Relaxed crystal structures

AgHg2BS4 (I-4), relaxed in r2SCAN:
{"group": "I-4", "cell": {"a": 5.518, "c": 10.951}, "sites": [["B", "2a", 0, 0, 0], ["Hg", "2b", 0, 0, 0.5], ["Hg", "2c", 0, 0.5, 0.25], ["Ag", "2d", 0, 0.5, 0.75], ["S", "8g", 0.2033, 0.1965, 0.1053]]}

NaCaBO3 (Pc), relaxed in r2SCAN:
{"group": "Pc", "cell": {"a": 10.175, "b": 3.5, "c": 18.956, "beta": 121.89}, "sites": [["Na", "2a", 0, 0.0928, 0], ["Na", "2a", 0.1317, 0.2978, 0.8493], ["Na", "2a", 0.162, 0.292, 0.6712], ["Na", "2a", 0.8408, 0.3029, 0.3378], ["Ca", "2a", 0.4381, 0.2658, 0.1576], ["Ca", "2a", 0.4881, 0.0441, 0.5023], ["Ca", "2a", 0.5625, 0.2599, 0.8538], ["Ca", "2a", 0.8695, 0.2506, 0.1556], ["B", "2a", 0.2231, 0.3815, 0.5119], ["B", "2a", 0.2887, 0.1744, 0.2921], ["B", "2a", 0.7101, 0.1817, 0.7129], ["B", "2a", 0.7687, 0.3382, 0.5021], ["O", "2a", 0.0782, 0.3851, 0.4434], ["O", "2a", 0.1323, 0.2375, 0.2464], ["O", "2a", 0.2541, 0.2292, 0.5877], ["O", "2a", 0.3488, 0.4537, 0.013], ["O", "2a", 0.3586, 0.0237, 0.8653], ["O", "2a", 0.3814, 0.2755, 0.2608], ["O", "2a", 0.6307, 0.2645, 0.7522], ["O", "2a", 0.6366, 0.0346, 0.1416], ["O", "2a", 0.6538, 0.4493, 0.0027], ["O", "2a", 0.7475, 0.234, 0.4263], ["O", "2a", 0.8625, 0.2774, 0.7459], ["O", "2a", 0.9013, 0.2463, 0.5769]]}
